Relaxed structures: P-3m1 Mg3Sb2(10-11) on I-42m Cu2CdGeTe4(001)

3 cells of Mg3Sb2(10-11) on 3 of Cu2CdGeTe4(001), with [2-1-1-3] along [110]; the film is strained by +3.4% and −2.2% in the plane and −0.1% along its normal. The learned potential PET-MAD placed the film on the substrate, for up to three pairs of terminations. DFT then relaxed up to 6 Å on each side of the interface, with the rest of the substrate held and the rest of the film rigid, and the same atoms of each slab alone.

The interface (12 Cd, 24 Cu, 12 Ge, 63 Mg, 42 Sb and 48 Te atoms), relaxed in r2SCAN+rVV10:
201
Lattice="6.1527 6.1527 0 -12.3054 6.1527 0 0 0 60.48" pbc="T T F"
Te -1.225 1.585 7.218
Te -4.889 4.595 7.22
Te 1.264 4.595 7.22
Cu -9.226 6.184 7.177
Cu -3.073 6.184 7.177
Cu 3.08 6.184 7.177
Te -7.378 7.737 7.218
Te -1.225 7.737 7.218
Te -4.889 10.747 7.22
Cd -3.078 3.067 8.793
Cd -9.231 9.22 8.793
Cd -3.078 9.22 8.793
Ge -6.156 6.15 8.909
Ge -0.003 6.15 8.909
Ge 6.15 6.15 8.909
Te -7.631 4.692 10.516
Te -1.478 4.692 10.516
Te 4.674 4.692 10.516
Te -10.835 7.609 10.518
Te -4.682 7.609 10.518
Te 1.471 7.609 10.518
Cu -6.153 3.076 11.851
Cu 0 3.076 11.851
Cu -9.229 6.153 11.851
Cu -3.076 6.153 11.851
Cu 3.076 6.153 11.851
Cu -6.153 9.229 11.851
Te -1.626 1.626 13.191
Te -4.527 4.527 13.191
Te 1.626 4.527 13.191
Te -7.779 7.779 13.191
Te -1.626 7.779 13.191
Te -4.527 10.679 13.191
Cd 0 0 14.835
Ge -3.076 3.076 14.835
Ge 3.076 3.076 14.835
Cd -6.153 6.153 14.835
Cd 0 6.153 14.835
Ge -3.076 9.229 14.835
Te 1.626 1.626 16.479
Te -7.779 4.527 16.479
Te -1.626 4.527 16.479
Te 4.527 4.527 16.479
Te -4.527 7.779 16.479
Te 1.626 7.779 16.479
Cu -6.153 3.076 17.82
Cu 0 3.076 17.82
Cu -9.229 6.153 17.82
Cu -3.076 6.153 17.82
Cu 3.076 6.153 17.82
Cu -6.153 9.229 17.82
Te -1.45 1.45 19.16
Te -4.702 4.702 19.16
Te 1.45 4.702 19.16
Te -7.603 7.603 19.16
Te -1.45 7.603 19.16
Te -4.702 10.855 19.16
Ge 0 0 20.804
Cd -3.076 3.076 20.804
Cd 3.076 3.076 20.804
Ge -6.153 6.153 20.804
Ge 0 6.153 20.804
Cd -3.076 9.229 20.804
Te 1.45 1.45 22.448
Te -7.603 4.702 22.448
Te -1.45 4.702 22.448
Te 4.702 4.702 22.448
Te -4.702 7.603 22.448
Te 1.45 7.603 22.448
Cu -6.153 3.076 23.789
Cu 0 3.076 23.789
Cu -9.229 6.153 23.789
Cu -3.076 6.153 23.789
Cu 3.076 6.153 23.789
Cu -6.153 9.229 23.789
Te -1.545 1.549 25.121
Te -4.513 4.542 25.091
Te -7.796 7.81 25.096
Te -1.652 7.779 25.13
Te -4.579 10.694 25.122
Te 1.605 4.543 25.156
Ge -2.974 3.099 26.658
Cd -5.928 6.426 26.674
Ge 3.05 3.052 26.808
Cd -0.105 6.114 26.811
Ge -3.172 9.201 26.763
Cd -6.247 12.164 26.915
Te -7.672 4.627 28.038
Te 1.836 7.671 28.248
Te -10.52 7.524 28.408
Te -1.668 4.468 28.506
Te -4.383 7.749 28.61
Te -7.836 10.502 28.601
Cu -0.102 8.989 29.089
Cu 0.333 3.234 29.394
Cu -6.158 9.064 30.048
Mg -8.431 5.151 30.664
Mg -0.252 1.087 30.808
Mg -4.176 3.06 30.807
Sb -4.975 11.052 31.368
Sb -0.913 8.853 31.512
Sb 3.294 6.914 31.632
Sb 1.019 3.498 31.902
Mg 4.029 4.117 31.889
Sb -7.16 7.433 31.88
Mg -3.986 8.185 31.893
Sb -3.11 5.379 32.142
Mg -0.17 6.116 32.18
Mg -9.879 7.282 32.742
Mg -5.825 5.086 32.795
Mg -1.631 3.051 32.934
Mg -5.261 10.792 34.164
Mg 3.017 6.666 34.35
Mg -1.133 8.65 34.301
Sb -3.887 8.414 34.912
Sb -7.976 10.381 34.923
Sb 0.284 6.319 35.002
Mg -3.12 5.501 35.15
Mg -6.962 7.632 35.131
Mg 1.191 3.528 35.352
Sb -10.181 6.879 35.542
Sb -6.108 4.809 35.618
Sb -1.946 2.792 35.737
Mg -0.604 0.407 36.334
Mg -4.706 2.458 36.334
Mg -8.807 4.509 36.334
Mg -0.039 6.045 37.715
Mg -4.141 8.096 37.715
Mg -8.243 10.146 37.715
Sb 1.334 3.67 38.38
Sb -2.767 5.721 38.38
Sb -6.869 7.771 38.38
Mg -1.822 2.912 38.754
Mg -5.923 4.963 38.754
Mg -10.025 7.013 38.754
Sb 5.278 6.252 39.125
Sb 1.177 8.303 39.125
Sb -2.925 10.354 39.125
Mg 2.55 5.927 39.791
Mg -1.552 7.978 39.791
Mg -5.653 10.029 39.791
Mg 1.064 3.361 41.172
Mg -3.038 5.412 41.172
Mg -7.14 7.463 41.172
Sb -1.664 3.037 41.837
Sb -5.766 5.088 41.837
Sb -9.868 7.139 41.837
Mg 5.434 6.381 42.212
Mg 1.333 8.431 42.212
Mg -2.769 10.482 42.212
Sb 2.28 5.619 42.583
Sb -1.822 7.67 42.583
Sb -5.924 9.721 42.583
Mg -0.448 5.294 43.248
Mg -4.55 7.345 43.248
Mg -8.652 9.396 43.248
Mg -1.935 2.728 44.629
Mg -6.037 4.779 44.629
Mg -10.138 6.83 44.629
Sb -0.561 0.353 45.295
Sb -4.663 2.404 45.295
Sb -8.764 4.455 45.295
Mg 2.436 5.748 45.669
Mg -1.666 7.798 45.669
Mg -5.768 9.849 45.669
Sb -0.719 4.987 46.04
Sb -4.82 7.037 46.04
Sb -8.922 9.088 46.04
Mg 0.655 2.61 46.706
Mg -3.447 4.661 46.706
Mg -7.549 6.712 46.706
Mg 5.321 6.197 48.087
Mg 1.219 8.248 48.087
Mg -2.882 10.299 48.087
Sb 2.593 5.873 48.752
Sb -1.508 7.924 48.752
Sb -5.61 9.975 48.752
Mg -0.487 5.174 49.26
Mg -4.589 7.225 49.26
Mg -8.691 9.276 49.26
Sb 0.356 2.308 49.464
Sb -3.745 4.359 49.464
Sb -7.847 6.41 49.464
Mg -2.371 1.976 50.205
Mg -6.472 4.027 50.205
Mg -10.574 6.078 50.205
Mg 2.269 5.6 51.532
Mg -1.833 7.651 51.532
Mg -5.934 9.701 51.532
Mg 0.781 2.536 52.291
Mg -3.321 4.587 52.291
Mg -7.423 6.638 52.291
Sb -0.435 5.265 52.351
Sb -4.537 7.316 52.351
Sb -8.639 9.367 52.351
Sb -2.706 1.779 53.036
Sb -6.808 3.83 53.036
Sb -10.91 5.881 53.036
Mg 4.842 5.577 53.392
Mg 0.74 7.628 53.392
Mg -3.362 9.679 53.392

The strained slab of P-3m1 Mg3Sb2(10-11) alone (63 Mg and 42 Sb atoms), relaxed in r2SCAN+rVV10:
105
Lattice="6.1527 6.1527 0 -12.3054 6.1527 0 0 0 35.84" pbc="T T F"
Mg -0.139 0.984 6.727
Mg -4.235 3.044 6.721
Mg -8.334 5.095 6.721
Sb 3.307 6.843 7.088
Sb -0.787 8.898 7.086
Sb -4.886 10.946 7.085
Sb 1.024 3.352 7.742
Sb -3.071 5.409 7.74
Sb -7.175 7.46 7.742
Mg 3.891 4.032 7.845
Mg -0.195 6.088 7.84
Mg -4.303 8.138 7.843
Mg -1.666 3.039 8.588
Mg -5.762 5.091 8.588
Mg -9.865 7.138 8.587
Mg 2.98 6.652 9.909
Mg -1.12 8.705 9.906
Mg -5.222 10.754 9.906
Sb 0.256 6.323 10.662
Sb -3.843 8.374 10.662
Sb -7.945 10.425 10.662
Mg 1.082 3.454 10.88
Mg -3.011 5.509 10.881
Mg -7.119 7.557 10.883
Sb -1.985 2.744 11.371
Sb -6.085 4.796 11.371
Sb -10.188 6.846 11.37
Mg -0.619 0.375 12.034
Mg -4.721 2.426 12.034
Mg -8.823 4.477 12.034
Mg -0.055 6.013 13.415
Mg -4.157 8.064 13.415
Mg -8.259 10.114 13.415
Sb 1.319 3.638 14.081
Sb -2.783 5.689 14.081
Sb -6.885 7.739 14.081
Mg -1.837 2.88 14.455
Mg -5.939 4.931 14.455
Mg -10.041 6.981 14.455
Sb 5.263 6.22 14.826
Sb 1.161 8.271 14.826
Sb -2.941 10.322 14.826
Mg 2.535 5.895 15.492
Mg -1.567 7.946 15.492
Mg -5.669 9.997 15.492
Mg 1.048 3.329 16.873
Mg -3.053 5.38 16.873
Mg -7.155 7.431 16.873
Sb -1.68 3.005 17.538
Sb -5.781 5.056 17.538
Sb -9.883 7.107 17.538
Mg 5.419 6.349 17.912
Mg 1.317 8.399 17.912
Mg -2.785 10.45 17.912
Sb 2.264 5.588 18.283
Sb -1.837 7.638 18.283
Sb -5.939 9.689 18.283
Mg -0.464 5.262 18.949
Mg -4.566 7.313 18.949
Mg -8.667 9.364 18.949
Mg -1.95 2.696 20.33
Mg -6.052 4.747 20.33
Mg -10.154 6.798 20.33
Sb -0.576 0.321 20.995
Sb -4.678 2.372 20.995
Sb -8.78 4.423 20.995
Mg 2.42 5.716 21.37
Mg -1.681 7.766 21.37
Mg -5.783 9.817 21.37
Sb -0.734 4.955 21.741
Sb -4.836 7.005 21.741
Sb -8.938 9.056 21.741
Mg 0.639 2.578 22.406
Mg -3.462 4.629 22.406
Mg -7.564 6.68 22.406
Mg 5.306 6.165 23.787
Mg 1.204 8.216 23.787
Mg -2.898 10.267 23.787
Sb 2.578 5.841 24.453
Sb -1.524 7.892 24.453
Sb -5.626 9.943 24.453
Mg -0.503 5.142 24.96
Mg -4.605 7.193 24.96
Mg -8.706 9.244 24.96
Sb 0.341 2.276 25.165
Sb -3.761 4.327 25.165
Sb -7.863 6.378 25.165
Mg -2.386 1.944 25.905
Mg -6.488 3.995 25.905
Mg -10.59 6.046 25.905
Mg 2.254 5.568 27.233
Mg -1.848 7.619 27.233
Mg -5.95 9.669 27.233
Mg 0.765 2.504 27.991
Mg -3.337 4.555 27.991
Mg -7.439 6.606 27.991
Sb -0.451 5.233 28.052
Sb -4.553 7.284 28.052
Sb -8.654 9.335 28.052
Sb -2.722 1.747 28.736
Sb -6.823 3.798 28.736
Sb -10.925 5.849 28.736
Mg 4.826 5.545 29.093
Mg 0.725 7.596 29.093
Mg -3.377 9.647 29.093
